Relaxed structures from a DFT study of ZrCl4 adsorbed on α-cristobalite SiO2(101) with 4.9 Si-CH3 per nm²

They can include metastable forms and reference structures, such as a clean host or a free molecule. Learned potentials proposed many of the starting structures, and made any amorphous part.

A slab (C8Cl4H32O56Si32Zr), relaxed in r2SCAN+rVV10 with the first 40 atoms held:
133
Lattice="12.8567 0 0 -2.0524 12.6918 0 0 0 30" pbc="T T F"
H 7.08 2.814 5
H 3.353 5.987 5
H -0.375 9.16 5
H 8.755 12.333 5
H 1.73 0.184 5.474
H 10.859 3.357 5.474
H 7.132 6.53 5.474
H 3.405 9.703 5.474
O 5.86 1.102 6.332
O 2.133 4.275 6.332
O 11.262 7.448 6.332
O 7.535 10.621 6.332
Si 6.589 2.542 6.355
Si 2.862 5.715 6.355
Si -0.866 8.888 6.355
Si 8.264 12.061 6.355
Si 2.254 0.294 6.843
O 9.267 0.518 6.773
Si 11.383 3.467 6.843
O 5.539 3.691 6.773
Si 7.656 6.64 6.843
O 1.812 6.864 6.773
Si 3.929 9.813 6.843
O 10.941 10.037 6.773
O 0 2.816 6.898
O 9.129 5.989 6.898
O 5.402 9.162 6.898
O 1.675 12.335 6.898
Si 5.232 0.017 7.345
O 2.383 1.84 7.29
Si 1.505 3.19 7.345
O 11.512 5.013 7.29
Si 10.634 6.363 7.345
O 7.785 8.186 7.29
Si 6.907 9.536 7.345
O 4.058 11.358 7.29
O 7.806 2.577 7.414
O 4.078 5.75 7.414
O 0.351 8.923 7.414
O 9.48 12.096 7.414
Si 9.103 1.719 7.842
Si 5.375 4.892 7.84
Si 1.648 8.066 7.841
Si 10.777 11.239 7.841
O 10.408 2.672 7.865
O 6.68 5.846 7.865
O 2.954 9.018 7.865
O -0.774 12.191 7.865
O 5.273 0.628 8.844
O 1.548 3.805 8.842
O 10.673 6.974 8.844
O 6.96 10.164 8.836
O 8.891 1.121 9.323
O 5.161 4.286 9.317
O 1.435 7.472 9.323
O 10.566 10.637 9.32
Si 4.744 0.357 10.344
Si 1.017 3.529 10.341
Si 10.146 6.698 10.344
O 5.666 8.449 10.314
Si 6.42 9.878 10.328
O 0.269 2.1 10.363
O 9.398 5.269 10.37
O 1.937 11.622 10.371
O 11.008 0.586 10.819
Si 9.543 1.263 10.793
O 3.717 1.524 10.775
O 7.278 3.755 10.816
Si 5.817 4.438 10.783
O -0.02 4.689 10.769
O 3.551 6.938 10.816
Si 2.084 7.617 10.793
O 9.109 7.857 10.775
O -0.178 10.102 10.823
Si -1.641 10.784 10.79
O 5.379 11.03 10.765
O 9.691 2.813 11.237
O 5.975 5.995 11.199
O 2.239 9.165 11.24
O -1.485 12.335 11.226
Si 12.497 0.974 11.347
Si 5.05 7.325 11.301
O 5.96 0.386 11.414
O 2.23 3.564 11.413
Si 8.765 4.144 11.352
O 11.362 6.735 11.413
O 7.621 9.891 11.414
Si 1.308 10.496 11.355
O 8.578 0.503 11.838
O 4.846 3.703 11.84
O 1.121 6.856 11.838
O 10.241 10.036 11.835
Si 3.55 2.724 11.86
Si -0.18 5.886 11.857
Si 8.946 9.058 11.858
Si 5.222 12.228 11.855
C 12.415 1.544 13.099
C 8.667 4.717 13.103
C 5.007 7.904 13.056
C 1.216 11.074 13.104
H 11.589 2.248 13.218
H 7.84 5.422 13.212
H 4.176 8.594 13.206
H 0.394 11.786 13.208
H 0.472 2.045 13.423
H 9.578 5.216 13.438
H 5.928 8.394 13.37
H 2.13 11.569 13.437
C 3.378 2.096 13.581
C -0.356 5.25 13.575
C 8.782 8.434 13.583
C 5.051 11.584 13.571
H 2.591 1.348 13.674
H 11.704 4.512 13.662
H 4.858 7.012 13.674
H 7.999 7.683 13.686
H 4.236 10.866 13.667
H 12.234 0.698 13.765
H 8.475 3.872 13.768
H 1.019 10.233 13.772
H 4.317 1.638 13.901
H 0.578 4.778 13.889
H 9.724 7.978 13.897
H 5.974 11.083 13.871
H 3.157 2.916 14.268
H -0.566 6.066 14.27
H 8.562 9.254 14.271
H 4.871 12.399 14.276
Cl 2.066 7.697 15.173
Cl 4.931 5.143 15.671
Zr 3.989 7.161 16.374
Cl 5.533 8.903 16.444
Cl 3.3 6.818 18.561

A slab (C8Cl4H32O56Si32Zr), relaxed in r2SCAN+rVV10 with the first 40 atoms held:
133
Lattice="12.8567 0 0 -2.0524 12.6918 0 0 0 30" pbc="T T F"
H 7.08 2.814 5
H 3.353 5.987 5
H -0.375 9.16 5
H 8.755 12.333 5
H 1.73 0.184 5.474
H 10.859 3.357 5.474
H 7.132 6.53 5.474
H 3.405 9.703 5.474
O 5.86 1.102 6.332
O 2.133 4.275 6.332
O 11.262 7.448 6.332
O 7.535 10.621 6.332
Si 6.589 2.542 6.355
Si 2.862 5.715 6.355
Si -0.866 8.888 6.355
Si 8.264 12.061 6.355
Si 2.254 0.294 6.843
O 9.267 0.518 6.773
Si 11.383 3.467 6.843
O 5.539 3.691 6.773
Si 7.656 6.64 6.843
O 1.812 6.864 6.773
Si 3.929 9.813 6.843
O 10.941 10.037 6.773
O 0 2.816 6.898
O 9.129 5.989 6.898
O 5.402 9.162 6.898
O 1.675 12.335 6.898
Si 5.232 0.017 7.345
O 2.383 1.84 7.29
Si 1.505 3.19 7.345
O 11.512 5.013 7.29
Si 10.634 6.363 7.345
O 7.785 8.186 7.29
Si 6.907 9.536 7.345
O 4.058 11.358 7.29
O 7.806 2.577 7.414
O 4.078 5.75 7.414
O 0.351 8.923 7.414
O 9.48 12.096 7.414
Si 5.375 4.892 7.84
Si 1.647 8.066 7.841
Si 10.777 11.238 7.839
Si 9.101 1.718 7.86
O 10.41 2.666 7.869
O 6.679 5.846 7.864
O 2.954 9.019 7.864
O -0.773 12.189 7.865
O 5.262 0.647 8.832
O 1.55 3.84 8.825
O 10.671 7.005 8.83
O 6.995 10.123 8.843
O 5.162 4.277 9.311
O 1.43 7.48 9.324
O 10.549 10.643 9.316
O 8.899 1.179 9.389
Si 4.739 0.389 10.332
O 0.279 2.088 10.261
Si 1.007 3.533 10.313
O 9.414 5.251 10.284
Si 10.138 6.699 10.322
Si 6.46 9.899 10.342
O 5.6 8.542 10.435
O 1.978 11.637 10.401
O 5.513 11.173 10.658
O 3.716 1.547 10.775
O 7.266 3.797 10.837
Si 5.799 4.47 10.782
O -0.045 4.667 10.775
O 3.538 6.951 10.822
Si 2.071 7.622 10.797
O 9.085 7.83 10.794
O -0.165 10.137 10.774
Si -1.644 10.784 10.779
O 11.004 0.675 10.918
Si 9.549 1.346 10.86
O 5.967 6.037 11.149
O -1.515 12.335 11.222
Si 12.546 1.021 11.339
O 2.225 9.171 11.251
O 5.997 0.451 11.355
O 9.64 2.869 11.38
O 2.212 3.569 11.39
Si 8.74 4.239 11.362
O 11.352 6.728 11.39
Si 5.02 7.34 11.361
O 7.652 9.899 11.429
Si 1.304 10.509 11.357
O 4.812 3.752 11.834
O 1.105 6.849 11.829
O 10.282 9.987 11.82
Si 5.213 12.262 11.799
Si 3.536 2.75 11.861
Si -0.197 5.88 11.853
Si 8.966 9.041 11.881
O 8.58 0.577 11.986
H 7.939 5.862 12.932
C -0.192 1.75 13.021
C 8.664 5.049 13.007
H 0.694 2.375 13.115
C 1.17 11.076 13.106
H 11.803 2.395 13.193
C 4.958 7.777 13.152
H 4.187 10.622 13.183
H 0.349 11.791 13.195
H 9.62 5.482 13.3
H 4.078 8.383 13.374
C 4.922 11.401 13.405
H 5.839 8.328 13.485
H 2.073 11.565 13.473
H 2.532 1.383 13.648
C 3.342 2.106 13.571
C -0.387 5.294 13.585
C 8.826 8.451 13.616
H 11.648 4.589 13.706
H 4.888 6.864 13.747
H 12.678 1.001 13.812
H 8.331 4.378 13.796
H 7.954 7.824 13.796
H 0.949 10.232 13.764
H 5.806 10.877 13.778
H 4.264 1.62 13.891
H 0.528 4.802 13.922
H 9.713 7.869 13.874
Cl 6.862 2.167 14.011
Cl 8.471 11.986 14.011
H -0.57 6.144 14.246
H 4.48 12 14.204
H 3.14 2.92 14.271
H 8.778 9.306 14.291
Zr 8.829 0.903 14.482
Cl 10.135 2.663 15.267
Cl 6.06 12.666 16.499

A slab (C8Cl4H32O56Si32Zr), relaxed in r2SCAN+rVV10 with the first 40 atoms held:
133
Lattice="12.8567 0 0 -2.0524 12.6918 0 0 0 30" pbc="T T F"
H 7.08 2.814 5
H 3.353 5.987 5
H -0.375 9.16 5
H 8.755 12.333 5
H 1.73 0.184 5.474
H 10.859 3.357 5.474
H 7.132 6.53 5.474
H 3.405 9.703 5.474
O 5.86 1.102 6.332
O 2.133 4.275 6.332
O 11.262 7.448 6.332
O 7.535 10.621 6.332
Si 6.589 2.542 6.355
Si 2.862 5.715 6.355
Si -0.866 8.888 6.355
Si 8.264 12.061 6.355
Si 2.254 0.294 6.843
O 9.267 0.518 6.773
Si 11.383 3.467 6.843
O 5.539 3.691 6.773
Si 7.656 6.64 6.843
O 1.812 6.864 6.773
Si 3.929 9.813 6.843
O 10.941 10.037 6.773
O 0 2.816 6.898
O 9.129 5.989 6.898
O 5.402 9.162 6.898
O 1.675 12.335 6.898
Si 5.232 0.017 7.345
O 2.383 1.84 7.29
Si 1.505 3.19 7.345
O 11.512 5.013 7.29
Si 10.634 6.363 7.345
O 7.785 8.186 7.29
Si 6.907 9.536 7.345
O 4.058 11.358 7.29
O 7.806 2.577 7.414
O 4.078 5.75 7.414
O 0.351 8.923 7.414
O 9.48 12.096 7.414
Si 9.103 1.72 7.841
Si 5.376 4.893 7.841
Si 1.649 8.066 7.842
Si 10.777 11.238 7.84
O 10.409 2.672 7.865
O 6.681 5.846 7.865
O 2.953 9.018 7.865
O -0.775 12.191 7.865
O 5.272 0.629 8.843
O 1.559 3.818 8.836
O 10.673 6.974 8.844
O 6.95 10.151 8.842
O 8.889 1.125 9.323
O 5.166 4.292 9.321
O 1.437 7.468 9.323
O 10.564 10.632 9.317
Si 4.744 0.355 10.343
O 0.26 2.108 10.314
Si 1.017 3.535 10.328
Si 10.145 6.706 10.345
Si 6.42 9.878 10.341
O 9.388 5.281 10.377
O 5.671 8.45 10.366
O 1.942 11.619 10.371
O 11.004 0.591 10.815
Si 9.539 1.272 10.792
O 3.708 1.516 10.772
O 7.276 3.757 10.828
Si 5.813 4.441 10.791
O -0.021 4.69 10.763
O 3.554 6.935 10.819
Si 2.089 7.612 10.792
O 9.12 7.876 10.774
O -0.176 10.103 10.816
Si -1.637 10.786 10.783
O 5.384 11.04 10.768
O 9.695 2.821 11.234
O 5.97 5.992 11.225
O 2.238 9.162 11.235
O -1.478 12.345 11.195
Si 12.503 0.981 11.299
Si 5.042 7.322 11.348
O 5.96 0.393 11.413
O 2.216 3.547 11.415
Si 8.763 4.15 11.357
O 11.363 6.735 11.414
O 7.633 9.915 11.413
Si 1.311 10.492 11.352
O 8.576 0.515 11.839
O 4.836 3.695 11.837
O 1.123 6.854 11.839
O 10.248 10.054 11.842
Si 3.543 2.715 11.857
Si -0.179 5.886 11.854
Si 8.953 9.075 11.86
Si 5.222 12.236 11.856
C 12.458 1.555 13.056
C 8.677 4.716 13.111
C 4.96 7.89 13.101
C 1.214 11.062 13.104
H 11.625 2.242 13.21
H 7.848 5.416 13.229
H 4.134 8.593 13.221
H 0.381 11.759 13.218
H 0.522 2.045 13.372
H 9.587 5.22 13.438
H 5.873 8.39 13.426
H 2.121 11.567 13.437
C 3.379 2.087 13.581
C -0.351 5.24 13.57
C 8.781 8.445 13.581
C 5.044 11.6 13.574
H 12.309 0.659 13.667
H 2.598 1.333 13.681
H 11.695 4.518 13.663
H 7.996 7.696 13.672
H 4.247 10.861 13.659
H 8.498 3.867 13.774
H 4.779 7.043 13.766
H 1.03 10.214 13.769
H 4.321 1.633 13.896
H 0.575 4.744 13.871
H 9.721 7.989 13.901
H 5.977 11.127 13.891
H 3.155 2.904 14.271
H -0.537 6.054 14.274
H 8.558 9.264 14.269
H 4.832 12.415 14.269
Cl 9.578 1.243 15.234
Cl 10.499 11.483 15.637
Zr 11.557 0.773 16.369
Cl 0.18 2.574 16.419
Cl 10.943 0.395 18.573

A slab (C8Cl4H32O56Si32Zr), relaxed in r2SCAN+rVV10 with the first 40 atoms held:
133
Lattice="12.8567 0 0 -2.0524 12.6918 0 0 0 30" pbc="T T F"
H 7.08 2.814 5
H 3.353 5.987 5
H -0.375 9.16 5
H 8.755 12.333 5
H 1.73 0.184 5.474
H 10.859 3.357 5.474
H 7.132 6.53 5.474
H 3.405 9.703 5.474
O 5.86 1.102 6.332
O 2.133 4.275 6.332
O 11.262 7.448 6.332
O 7.535 10.621 6.332
Si 6.589 2.542 6.355
Si 2.862 5.715 6.355
Si -0.866 8.888 6.355
Si 8.264 12.061 6.355
Si 2.254 0.294 6.843
O 9.267 0.518 6.773
Si 11.383 3.467 6.843
O 5.539 3.691 6.773
Si 7.656 6.64 6.843
O 1.812 6.864 6.773
Si 3.929 9.813 6.843
O 10.941 10.037 6.773
O 0 2.816 6.898
O 9.129 5.989 6.898
O 5.402 9.162 6.898
O 1.675 12.335 6.898
Si 5.232 0.017 7.345
O 2.383 1.84 7.29
Si 1.505 3.19 7.345
O 11.512 5.013 7.29
Si 10.634 6.363 7.345
O 7.785 8.186 7.29
Si 6.907 9.536 7.345
O 4.058 11.358 7.29
O 7.806 2.577 7.414
O 4.078 5.75 7.414
O 0.351 8.923 7.414
O 9.48 12.096 7.414
Si 9.103 1.719 7.842
Si 5.375 4.892 7.84
Si 1.648 8.066 7.841
Si 10.777 11.239 7.841
O 10.408 2.672 7.865
O 6.679 5.846 7.865
O 2.954 9.017 7.865
O -0.774 12.191 7.865
O 5.271 0.627 8.845
O 1.548 3.804 8.842
O 10.673 6.976 8.843
O 6.961 10.165 8.836
O 8.892 1.123 9.323
O 5.163 4.286 9.317
O 1.43 7.472 9.322
O 10.568 10.638 9.321
Si 4.744 0.358 10.346
Si 1.019 3.531 10.342
Si 10.149 6.701 10.344
O 5.667 8.452 10.312
Si 6.421 9.88 10.328
O 0.271 2.103 10.369
O 9.403 5.271 10.374
O 1.934 11.625 10.376
O 11.009 0.589 10.819
Si 9.544 1.266 10.793
O 3.718 1.527 10.776
O 7.281 3.76 10.816
Si 5.819 4.439 10.783
O -0.017 4.693 10.769
O 3.55 6.937 10.801
Si 2.084 7.617 10.79
O 9.111 7.86 10.775
O -0.179 10.102 10.827
Si -1.642 10.785 10.792
O 5.381 11.033 10.765
O 9.693 2.815 11.239
O 5.974 5.998 11.198
O 2.24 9.165 11.233
O -1.485 12.336 11.227
Si 12.498 0.975 11.349
Si 5.046 7.325 11.293
O 5.961 0.386 11.414
O 2.234 3.569 11.412
Si 8.767 4.146 11.354
O 11.368 6.742 11.41
O 7.62 9.892 11.415
Si 1.308 10.495 11.357
O 8.578 0.505 11.838
O 4.849 3.704 11.841
O 1.127 6.856 11.841
O 10.239 10.038 11.838
Si 3.552 2.728 11.86
Si -0.177 5.89 11.856
Si 8.946 9.059 11.859
Si 5.223 12.23 11.855
C 4.981 7.902 13.047
C 12.414 1.539 13.103
C 8.668 4.719 13.105
C 1.222 11.062 13.109
H 11.592 2.246 13.224
H 7.839 5.421 13.215
H 4.195 8.646 13.177
H 0.389 11.758 13.227
H 0.473 2.032 13.433
H 9.577 5.22 13.441
H 5.924 8.319 13.398
H 2.129 11.573 13.435
C 3.378 2.099 13.581
C -0.364 5.253 13.573
H 4.737 7.015 13.639
C 8.778 8.431 13.582
C 5.055 11.587 13.572
H 2.589 1.353 13.672
H 11.693 4.516 13.651
H 8 7.673 13.678
H 4.228 10.884 13.676
H 12.225 0.69 13.765
H 8.477 3.874 13.771
H 1.048 10.214 13.776
H 4.315 1.639 13.903
H 0.565 4.776 13.895
H 9.72 7.981 13.901
H 5.972 11.07 13.863
H 3.157 2.918 14.27
H -0.578 6.067 14.268
H 8.547 9.246 14.272
H 4.895 12.405 14.278
Cl 2.249 7.446 15.355
Cl 5.366 5.141 15.533
Zr 4.31 7.049 16.368
Cl 5.7 8.919 16.396
Cl 3.834 6.587 18.59

A slab (C8H32O56Si32), relaxed in r2SCAN+rVV10 with the first 40 atoms held:
128
Lattice="12.8567 0 0 -2.0524 12.6918 0 0 0 26" pbc="T T F"
H 7.08 2.814 5
H 3.353 5.987 5
H -0.375 9.16 5
H 8.755 12.333 5
H 1.73 0.184 5.474
H 10.859 3.357 5.474
H 7.132 6.53 5.474
H 3.405 9.703 5.474
O 5.86 1.102 6.332
O 2.133 4.275 6.332
O 11.262 7.448 6.332
O 7.535 10.621 6.332
Si 6.589 2.542 6.355
Si 2.862 5.715 6.355
Si -0.866 8.888 6.355
Si 8.264 12.061 6.355
Si 2.254 0.294 6.843
O 9.267 0.518 6.773
Si 11.383 3.467 6.843
O 5.539 3.691 6.773
Si 7.656 6.64 6.843
O 1.812 6.864 6.773
Si 3.929 9.813 6.843
O 10.941 10.037 6.773
O 0 2.816 6.898
O 9.129 5.989 6.898
O 5.402 9.162 6.898
O 1.675 12.335 6.898
Si 5.232 0.017 7.345
O 2.383 1.84 7.29
Si 1.505 3.19 7.345
O 11.512 5.013 7.29
Si 10.634 6.363 7.345
O 7.785 8.186 7.29
Si 6.907 9.536 7.345
O 4.058 11.358 7.29
O 7.806 2.577 7.414
O 4.078 5.75 7.414
O 0.351 8.923 7.414
O 9.48 12.096 7.414
Si 9.103 1.72 7.841
Si 5.375 4.893 7.841
Si 1.648 8.066 7.841
Si 10.778 11.239 7.841
O 10.408 2.672 7.865
O 6.68 5.846 7.865
O 2.954 9.018 7.865
O -0.774 12.191 7.865
O 5.276 0.632 8.842
O 1.549 3.805 8.842
O 10.678 6.979 8.841
O 6.951 10.151 8.842
O 8.891 1.121 9.321
O 5.164 4.294 9.321
O 1.437 7.467 9.322
O 10.566 10.64 9.322
Si 4.744 0.363 10.341
Si 1.017 3.536 10.34
Si 10.146 6.709 10.34
Si 6.419 9.882 10.341
O 0.263 2.11 10.366
O 9.392 5.284 10.366
O 5.665 8.456 10.367
O 1.938 11.629 10.366
O 11.006 0.591 10.82
Si 9.544 1.273 10.789
O 3.712 1.529 10.765
O 7.279 3.764 10.819
Si 5.816 4.446 10.789
O -0.015 4.702 10.765
O 3.552 6.937 10.82
Si 2.089 7.619 10.79
O 9.115 7.875 10.765
O -0.175 10.11 10.819
Si -1.638 10.792 10.789
O 5.388 11.048 10.766
O 9.698 2.825 11.221
O 5.971 5.998 11.222
O 2.244 9.171 11.223
O -1.484 12.344 11.222
Si 12.495 0.98 11.347
Si 8.767 4.153 11.346
Si 5.04 7.326 11.347
Si 1.313 10.499 11.347
O 5.957 0.395 11.414
O 2.229 3.568 11.414
O 11.359 6.741 11.414
O 7.632 9.914 11.414
O 8.574 0.527 11.841
O 4.847 3.699 11.84
O 1.119 6.872 11.841
O 10.249 10.045 11.84
Si 3.549 2.724 11.854
Si -0.178 5.898 11.854
Si 8.952 9.071 11.853
Si 5.224 12.244 11.854
C 12.411 1.548 13.1
C 8.682 4.719 13.1
C 4.957 7.894 13.1
C 1.229 11.066 13.1
H 11.584 2.25 13.218
H 7.86 5.427 13.216
H 4.138 8.606 13.215
H 0.407 11.775 13.216
H 0.467 2.049 13.426
H 9.597 5.213 13.43
H 5.874 8.385 13.429
H 2.144 11.56 13.429
C 3.382 2.087 13.573
C -0.346 5.26 13.573
C 8.787 8.431 13.572
C 5.058 11.607 13.573
H 2.575 1.361 13.671
H 11.707 4.53 13.669
H 7.982 7.703 13.671
H 4.252 10.88 13.672
H 12.229 0.701 13.765
H 8.492 3.872 13.763
H 4.763 7.049 13.764
H 1.038 10.22 13.764
H 4.311 1.597 13.873
H 0.585 4.775 13.875
H 9.718 7.944 13.87
H 5.988 11.119 13.874
H 3.194 2.905 14.271
H -0.539 6.077 14.27
H 8.598 9.248 14.272
H 4.869 12.425 14.271
